Relaxed structures: Rh7Pt5

In Rh7Pt5, one Rh atom in 21 (next to 5 Pt and 7 Rh) was replaced by Fe or Au. All runs used one cell of 36 atoms, in which the atoms and the lattice relaxed.

Rh7Pt5 (C2/m), relaxed in PBEsol:
{"group": "C2/m", "cell": {"a": 11.523, "b": 3.828, "c": 8.599, "beta": 116.62}, "sites": [["Pt", "2d", 0, 0.5, 0.5], ["Pt", "4i", 0.0848, 0.5, 0.252], ["Pt", "4i", 0.1664, 0.5, 0.9998], ["Rh", "2a", 0, 0, 0], ["Rh", "4i", 0.0834, 0, 0.7467], ["Rh", "4i", 0.1681, 0, 0.5005], ["Rh", "4i", 0.2487, 0.5, 0.747]]}

Rh7Pt5 (C2/m), relaxed in HSE03:
{"group": "C2/m", "cell": {"a": 11.544, "b": 3.829, "c": 8.63, "beta": 116.67}, "sites": [["Pt", "2d", 0, 0.5, 0.5], ["Pt", "4i", 0.0851, 0.5, 0.2522], ["Pt", "4i", 0.1662, 0.5, 0.9993], ["Rh", "2a", 0, 0, 0], ["Rh", "4i", 0.0833, 0, 0.7452], ["Rh", "4i", 0.1685, 0, 0.4999], ["Rh", "4i", 0.2483, 0.5, 0.7464]]}

Rh7Pt5 (C2/m), relaxed in HSE06:
{"group": "C2/m", "cell": {"a": 11.536, "b": 3.823, "c": 8.629, "beta": 116.71}, "sites": [["Pt", "2d", 0, 0.5, 0.5], ["Pt", "4i", 0.0852, 0.5, 0.2523], ["Pt", "4i", 0.1662, 0.5, 0.9991], ["Rh", "2a", 0, 0, 0], ["Rh", "4i", 0.0832, 0, 0.7447], ["Rh", "4i", 0.1686, 0, 0.4996], ["Rh", "4i", 0.2483, 0.5, 0.7462]]}

Fe substituting for Rh (next to 5 Pt and 7 Rh) in Rh7Pt5 (C2/m), 1 in 21, spin-polarized, relaxed in PBEsol:
36
Lattice="5.7526 -5.7355 0.0074 -5.7526 -5.7355 -0.0074 3.8468 0 -7.6813" pbc="T T T"
Pt 1.934 -9.565 -7.67
Rh -1.909 -5.736 -7.676
Pt 1.934 -1.906 -7.67
Pt 3.856 -9.575 -5.728
Rh 1.911 -7.652 -5.735
Rh 5.767 -7.651 -5.727
Rh 0.004 -5.736 -5.731
Pt 3.851 -5.736 -5.749
Rh 7.678 -5.736 -5.721
Rh 1.911 -3.819 -5.735
Rh 5.767 -3.82 -5.727
Pt 3.856 -1.896 -5.728
Pt 1.948 -9.587 -3.841
Rh -0.032 -7.629 -3.846
Rh 3.856 -7.649 -3.834
Fe -1.893 -5.736 -3.84
Pt 1.92 -5.736 -3.844
Rh 5.747 -5.736 -3.839
Rh -0.032 -3.842 -3.846
Rh 3.856 -3.822 -3.834
Pt 1.948 -1.884 -3.841
Rh -1.922 -7.641 -1.959
Rh 1.93 -7.649 -1.951
Rh -3.803 -5.736 -1.954
Pt -0.027 -5.736 -1.962
Rh -1.922 -3.83 -1.959
Rh 1.93 -3.822 -1.951
Pt -0.001 -9.557 -1.94
Rh 3.833 -5.736 -1.933
Pt -0.001 -1.914 -1.94
Pt 1.914 -9.556 0.003
Rh -0.001 -7.638 -0.017
Pt -1.914 -5.736 -0.012
Pt 1.912 -5.736 -0.001
Rh -0.001 -3.833 -0.017
Pt 1.914 -1.915 0.003

Fe substituting for Rh (next to 5 Pt and 7 Rh) in Rh7Pt5 (C2/m), 1 in 21, spin-polarized, relaxed in HSE03 (doubtful):
36
Lattice="5.7967 -5.8298 0.0233 -5.7967 -5.8298 -0.0233 3.8551 0 -7.7767" pbc="T T T"
Pt 1.933 -9.71 -7.781
Rh -1.943 -5.83 -7.793
Pt 1.937 -5.83 -7.776
Pt 1.933 -1.949 -7.781
Pt 3.86 -9.739 -5.809
Rh 1.901 -7.781 -5.833
Rh 5.804 -7.776 -5.78
Rh -0.006 -5.83 -5.802
Pt 3.861 -5.83 -5.821
Rh 7.695 -5.83 -5.847
Rh 1.901 -3.879 -5.833
Rh 5.804 -3.883 -5.78
Pt 3.86 -1.92 -5.809
Pt 1.937 -9.73 -3.891
Rh -0.015 -7.771 -3.912
Rh 3.868 -7.786 -3.855
Fe -1.935 -5.83 -3.884
Pt 1.918 -5.83 -3.891
Rh 5.789 -5.83 -3.896
Rh -0.015 -3.888 -3.912
Rh 3.868 -3.874 -3.855
Pt 1.937 -1.93 -3.891
Pt 0 -9.725 -1.953
Rh -1.944 -7.773 -1.992
Rh -3.809 -5.83 -1.981
Pt -0.026 -5.83 -1.957
Rh 3.843 -5.83 -1.977
Rh -1.944 -3.886 -1.992
Pt 0 -1.934 -1.953
Rh 1.943 -7.774 -1.943
Rh 1.943 -3.886 -1.943
Pt 1.92 -9.718 0.003
Rh 0.007 -7.775 0
Pt 1.918 -5.83 0
Rh 0.007 -3.884 0
Pt 1.92 -1.942 0.003

Fe substituting for Rh (next to 5 Pt and 7 Rh) in Rh7Pt5 (C2/m), 1 in 21, spin-polarized, relaxed in HSE06 (doubtful):
36
Lattice="5.7927 -5.8277 0.0226 -5.7927 -5.8277 -0.0226 3.8535 0 -7.775" pbc="T T T"
Pt 1.933 -9.706 -7.779
Rh 3.861 -7.772 -7.774
Rh -1.941 -5.828 -7.789
Pt 1.938 -5.828 -7.774
Rh 3.861 -3.883 -7.774
Pt 1.933 -1.949 -7.779
Rh 7.69 -5.828 -5.85
Pt 3.859 -9.735 -5.809
Rh 1.898 -7.78 -5.829
Rh 5.802 -7.774 -5.778
Rh -0.007 -5.828 -5.801
Pt 3.86 -5.828 -5.82
Rh 1.898 -3.875 -5.829
Rh 5.802 -3.881 -5.778
Pt 3.859 -1.92 -5.809
Pt 1.936 -9.728 -3.89
Rh -0.011 -7.77 -3.912
Rh 3.861 -7.785 -3.853
Fe -1.932 -5.828 -3.884
Pt 1.917 -5.828 -3.89
Rh 5.788 -5.828 -3.895
Rh -0.011 -3.885 -3.912
Rh 3.861 -3.87 -3.853
Pt 1.936 -1.927 -3.89
Pt -0.001 -9.723 -1.952
Rh -1.943 -7.77 -1.99
Rh -3.804 -5.828 -1.981
Pt -0.026 -5.828 -1.955
Rh 3.84 -5.828 -1.979
Rh -1.943 -3.885 -1.99
Pt -0.001 -1.933 -1.952
Rh 1.943 -7.772 -1.944
Rh 1.943 -3.883 -1.944
Pt 1.919 -9.716 0.002
Pt 1.916 -5.828 -0.001
Pt 1.919 -1.94 0.002

Au substituting for Rh (next to 5 Pt and 7 Rh) in Rh7Pt5 (C2/m), 1 in 21, relaxed in PBEsol:
36
Lattice="5.7728 -5.7567 0.0051 -5.7728 -5.7567 -0.0051 3.8634 0 -7.7002" pbc="T T T"
Pt 7.71 -7.671 -7.691
Rh -1.912 -5.757 -7.692
Pt 5.785 -5.757 -7.697
Pt 7.71 -3.842 -7.691
Pt 3.872 -9.569 -5.78
Rh 1.923 -7.674 -5.758
Rh 5.785 -7.674 -5.752
Rh 0.049 -5.757 -5.789
Pt 3.865 -5.757 -5.758
Rh 7.668 -5.757 -5.787
Rh 1.923 -3.839 -5.758
Rh 5.785 -3.84 -5.752
Pt 3.872 -1.945 -5.78
Pt 1.917 -9.583 -3.853
Rh 0.015 -7.7 -3.855
Rh 0.015 -3.813 -3.855
Pt 1.917 -1.93 -3.853
Rh 3.871 -7.679 -3.844
Au -1.905 -5.757 -3.848
Pt 1.925 -5.757 -3.85
Rh 5.769 -5.757 -3.848
Rh 3.871 -3.835 -3.844
Pt -0.006 -9.599 -1.935
Rh -1.926 -7.712 -1.922
Rh 1.942 -7.677 -1.948
Rh -3.865 -5.757 -1.921
Pt 0.019 -5.757 -1.911
Rh 3.845 -5.757 -1.945
Rh -1.926 -3.802 -1.922
Rh 1.942 -3.837 -1.948
Pt -0.006 -1.915 -1.935
Pt 1.923 -9.588 0
Rh 0.002 -7.672 -0.005
Pt -1.917 -5.757 -0.017
Rh 0.002 -3.841 -0.005
Pt 1.923 -1.926 0

Au substituting for Rh (next to 5 Pt and 7 Rh) in Rh7Pt5 (C2/m), 1 in 21, relaxed in HSE03:
36
Lattice="5.7867 -5.7692 0.0015 -5.7867 -5.7692 -0.0015 3.8775 0 -7.7155" pbc="T T T"
Pt 7.732 -7.684 -7.699
Rh -1.911 -5.769 -7.689
Pt 7.732 -3.854 -7.699
Pt 3.89 -9.582 -5.79
Rh 1.928 -7.691 -5.762
Rh 5.8 -7.687 -5.759
Rh 0.063 -5.769 -5.805
Pt 3.875 -5.769 -5.765
Rh 7.676 -5.769 -5.8
Rh 5.8 -3.851 -5.759
Rh 1.928 -3.848 -5.762
Pt 3.89 -1.956 -5.79
Pt 1.927 -9.61 -3.861
Rh 0.014 -7.724 -3.862
Rh 3.892 -7.701 -3.853
Au -1.902 -5.769 -3.861
Pt 1.922 -5.769 -3.857
Rh 0.014 -3.814 -3.862
Rh 3.892 -3.838 -3.853
Pt 1.927 -1.928 -3.861
Rh 5.785 -5.769 -3.849
Rh 1.954 -7.697 -1.965
Rh 1.954 -3.842 -1.965
Pt -0.004 -9.623 -1.934
Rh -1.933 -7.74 -1.929
Rh -3.876 -5.769 -1.928
Pt 0.023 -5.769 -1.918
Rh 3.852 -5.769 -1.948
Rh -1.933 -3.799 -1.929
Pt -0.004 -1.915 -1.934
Pt 1.929 -9.605 -0.002
Rh 0 -7.69 -0.01
Pt -1.916 -5.769 -0.033
Pt 1.921 -5.769 -0.001
Rh 0 -3.848 -0.01
Pt 1.929 -1.933 -0.002

Au substituting for Rh (next to 5 Pt and 7 Rh) in Rh7Pt5 (C2/m), 1 in 21, relaxed in HSE06:
36
Lattice="5.7822 -5.7652 0.0001 -5.7822 -5.7652 -0.0001 3.8764 0 -7.7092" pbc="T T T"
Pt 7.727 -7.678 -7.69
Rh -1.907 -5.765 -7.679
Pt 7.727 -3.852 -7.69
Pt 3.891 -9.574 -5.785
Rh 1.927 -7.686 -5.755
Rh 5.796 -7.681 -5.753
Rh 0.066 -5.765 -5.802
Pt 3.873 -5.765 -5.76
Rh 7.666 -5.765 -5.797
Rh 1.927 -3.844 -5.755
Rh 5.796 -3.849 -5.753
Pt 3.891 -1.956 -5.785
Pt 1.928 -9.606 -3.858
Rh 0.013 -7.722 -3.858
Rh 3.894 -7.697 -3.851
Au -1.898 -5.765 -3.859
Pt 1.918 -5.765 -3.854
Rh 0.013 -3.809 -3.858
Rh 3.894 -3.834 -3.851
Pt 1.928 -1.924 -3.858
Rh 5.78 -5.765 -3.842
Rh 1.953 -7.693 -1.968
Rh 1.953 -3.837 -1.968
Pt -0.003 -9.617 -1.93
Rh -1.932 -7.738 -1.928
Rh -3.873 -5.765 -1.929
Pt 0.025 -5.765 -1.916
Rh 3.847 -5.765 -1.944
Rh -1.932 -3.793 -1.928
Pt -0.003 -1.913 -1.93
Pt 1.928 -9.598 -0.003
Rh -0.001 -7.686 -0.011
Pt -1.913 -5.765 -0.037
Pt 1.918 -5.765 -0.002
Rh -0.001 -3.845 -0.011
Pt 1.928 -1.932 -0.003
